Relaxed crystal structures

Ga11O15N (P1), relaxed in HSE06:
{"group": "P1", "cell": {"a": 5.802, "b": 5.888, "c": 8.182, "alpha": 89.82, "beta": 88.37, "gamma": 89.78}, "sites": [["Ga", "1a", 0, 0, 0], ["Ga", "1a", 0.0035, 0.5123, 0.0098], ["Ga", "1a", 0.2241, 0.2602, 0.2648], ["Ga", "1a", 0.4591, 0.5104, 0.5285], ["Ga", "1a", 0.4594, 0.9975, 0.5275], ["Ga", "1a", 0.4795, 0.7588, 0.1446], ["Ga", "1a", 0.5005, 0.2481, 0.8814], ["Ga", "1a", 0.7313, 0.7514, 0.7645], ["Ga", "1a", 0.7359, 0.2612, 0.2638], ["Ga", "1a", 0.9583, 0.2546, 0.6475], ["Ga", "1a", 0.9813, 0.7418, 0.3785], ["O", "1a", 0.2195, 0.7603, 0.0243], ["O", "1a", 0.229, 0.2477, 0.0149], ["O", "1a", 0.2355, 0.2539, 0.5132], ["O", "1a", 0.2481, 0.7549, 0.4983], ["O", "1a", 0.4792, 0.0293, 0.2744], ["O", "1a", 0.4802, 0.4881, 0.273], ["O", "1a", 0.498, 0.9931, 0.7545], ["O", "1a", 0.4999, 0.5071, 0.7561], ["O", "1a", 0.7022, 0.2521, 0.506], ["O", "1a", 0.7105, 0.7526, 0.5182], ["O", "1a", 0.7467, 0.7571, 0.0094], ["O", "1a", 0.7499, 0.2416, 0.0223], ["O", "1a", 0.9624, 0.5076, 0.7783], ["O", "1a", 0.9625, 0.9953, 0.7707], ["O", "1a", 0.98, 0.0163, 0.2551], ["N", "1a", 0.9803, 0.4795, 0.2492]]}

Y3Au3Sb4 (I-43d), relaxed in HSE06:
{"group": "I-43d", "cell": {"a": 9.88}, "sites": [["Y", "12a", 0.375, 0, 0.25], ["Au", "12b", 0.875, 0, 0.25], ["Sb", "16c", 0.0864, 0.0864, 0.0864]]}

BeTe (F-43m), relaxed in HSE06:
{"group": "F-43m", "cell": {"a": 5.635}, "sites": [["Be", "4a", 0, 0, 0], ["Te", "4c", 0.25, 0.25, 0.25]]}

MgZn4O5 (P3m1), relaxed in HSE06:
{"group": "P3m1", "cell": {"a": 3.256, "c": 25.958}, "sites": [["Mg", "1a", 0, 0, 0], ["Mg", "1a", 0, 0, 0.1989], ["Zn", "1a", 0, 0, 0.3978], ["Zn", "1a", 0, 0, 0.5986], ["Zn", "1a", 0, 0, 0.7992], ["Zn", "1b", "1/3", "2/3", 0.0983], ["Zn", "1b", "1/3", "2/3", 0.2974], ["Zn", "1b", "1/3", "2/3", 0.4982], ["Zn", "1b", "1/3", "2/3", 0.6989], ["Zn", "1b", "1/3", "2/3", 0.8995], ["O", "1a", 0, 0, 0.1227], ["O", "1a", 0, 0, 0.3211], ["O", "1a", 0, 0, 0.5219], ["O", "1a", 0, 0, 0.7226], ["O", "1a", 0, 0, 0.9237], ["O", "1b", "1/3", "2/3", 0.022], ["O", "1b", "1/3", "2/3", 0.221], ["O", "1b", "1/3", "2/3", 0.4215], ["O", "1b", "1/3", "2/3", 0.6222], ["O", "1b", "1/3", "2/3", 0.8229]]}

MgZn4O5 (Cm), relaxed in HSE06:
{"group": "Cm", "cell": {"a": 19.829, "b": 3.258, "c": 7.661, "beta": 105.65}, "sites": [["Mg", "2a", 0, 0, 0], ["Zn", "2a", 0.2018, 0, 0.6008], ["Zn", "2a", 0.4009, 0, 0.2], ["Zn", "2a", 0.6008, 0, 0.8008], ["Zn", "2a", 0.8016, 0, 0.4002], ["Zn", "2a", 0.1672, 0, 0.1668], ["Zn", "2a", 0.3674, 0, 0.7682], ["Zn", "2a", 0.5683, 0, 0.3672], ["Mg", "2a", 0.7675, 0, 0.9652], ["Zn", "2a", 0.9683, 0, 0.5672], ["O", "2a", 0.0765, 0, 0.2275], ["O", "2a", 0.2773, 0, 0.8316], ["O", "2a", 0.4775, 0, 0.4293], ["O", "2a", 0.6779, 0, 0.0295], ["O", "2a", 0.8778, 0, 0.6306], ["O", "2a", 0.2444, 0, 0.3957], ["O", "2a", 0.4446, 0, 0.9964], ["O", "2a", 0.6446, 0, 0.5971], ["O", "2a", 0.8434, 0, 0.1935], ["O", "2a", 0.0439, 0, 0.7981]]}

Mg2ZnAs2 (P3m1), relaxed in HSE06:
{"group": "P3m1", "cell": {"a": 4.161, "c": 6.721}, "sites": [["Mg", "1a", 0, 0, 0], ["Mg", "1b", "1/3", "2/3", 0.3616], ["Zn", "1c", "2/3", "1/3", 0.7337], ["As", "1a", 0, 0, 0.6057], ["As", "1c", "2/3", "1/3", 0.1376]]}
